Relaxed crystal structures

Ni2ZnSn2 (P-3m1), relaxed in r2SCAN:
{"group": "P-3m1", "cell": {"a": 4.273, "c": 5.159}, "sites": [["Ni", "2d", "1/3", "2/3", 0.1559], ["Sn", "2d", "1/3", "2/3", 0.6657], ["Zn", "1a", 0, 0, 0]]}

Ni2ZnSi3 (R3m), relaxed in r2SCAN:
{"group": "R3m", "cell": {"a": 3.8, "c": 19.076}, "sites": [["Zn", "3a", 0, 0, 0], ["Ni", "3a", 0, 0, 0.1259], ["Si", "3a", 0, 0, 0.2467], ["Si", "3a", 0, 0, 0.4975], ["Ni", "3a", 0, 0, 0.6167], ["Si", "3a", 0, 0, 0.7446]]}

Ni2ZnGe3 (R3m), relaxed in r2SCAN:
{"group": "R3m", "cell": {"a": 3.961, "c": 19.652}, "sites": [["Zn", "3a", 0, 0, 0], ["Ni", "3a", 0, 0, 0.1263], ["Ge", "3a", 0, 0, 0.2524], ["Ge", "3a", 0, 0, 0.4981], ["Ni", "3a", 0, 0, 0.6195], ["Ge", "3a", 0, 0, 0.7431]]}

Ni2Zn3Sn2 (P63/mmc), relaxed in r2SCAN:
{"group": "P6_3/mmc", "cell": {"a": 4.226, "c": 15.744}, "sites": [["Ni", "4f", "1/3", "2/3", 0.1015], ["Sn", "4f", "1/3", "2/3", 0.5676], ["Zn", "4e", 0, 0, 0.1664], ["Zn", "2c", "1/3", "2/3", 0.25]]}

Ni3Zn2Ge4 (P-3m1), relaxed in r2SCAN:
{"group": "P-3m1", "cell": {"a": 3.978, "c": 9.741}, "sites": [["Ni", "1a", 0, 0, 0], ["Zn", "2d", "1/3", "2/3", 0.0801], ["Ge", "2c", 0, 0, 0.2416], ["Ni", "2d", "1/3", "2/3", 0.3396], ["Ge", "2d", "1/3", "2/3", 0.5897]]}

Ni2ZnGe3 (R-3m), relaxed in r2SCAN:
{"group": "R-3m", "cell": {"a": 3.967, "c": 39.106}, "sites": [["Ge", "6c", 0, 0, 0.0655], ["Ni", "6c", 0, 0, 0.1277], ["Ge", "6c", 0, 0, 0.189], ["Ge", "6c", 0, 0, 0.3116], ["Ni", "6c", 0, 0, 0.374], ["Zn", "6c", 0, 0, 0.4375]]}

Ni2ZnGe3 (C2221), relaxed in r2SCAN:
{"group": "C222_1", "cell": {"a": 10.829, "b": 5.63, "c": 5.634}, "sites": [["Ni", "4a", 0.8639, 0, 0], ["Ni", "4a", 0.6363, 0, 0], ["Zn", "4b", 0, 0.2518, 0.25], ["Ge", "4b", 0, 0.7557, 0.25], ["Ge", "8c", 0.7544, 0.3429, 0.1569]]}

Ni2ZnGe3 (P-4m2), relaxed in r2SCAN:
{"group": "P-4m2", "cell": {"a": 3.993, "c": 5.592}, "sites": [["Zn", "1a", 0, 0, 0], ["Ge", "1b", 0.5, 0.5, 0], ["Ge", "1c", 0.5, 0.5, 0.5], ["Ge", "1d", 0, 0, 0.5], ["Ni", "2g", 0, 0.5, 0.2569]]}

Ni2ZnGe3 (Pn-3m), relaxed in r2SCAN:
{"group": "Pn-3m", "origin": 1, "cell": {"a": 5.62}, "sites": [["Zn", "2a", 0, 0, 0], ["Ni", "4b", 0.25, 0.25, 0.25], ["Ge", "6d", 0, 0.5, 0.5]]}
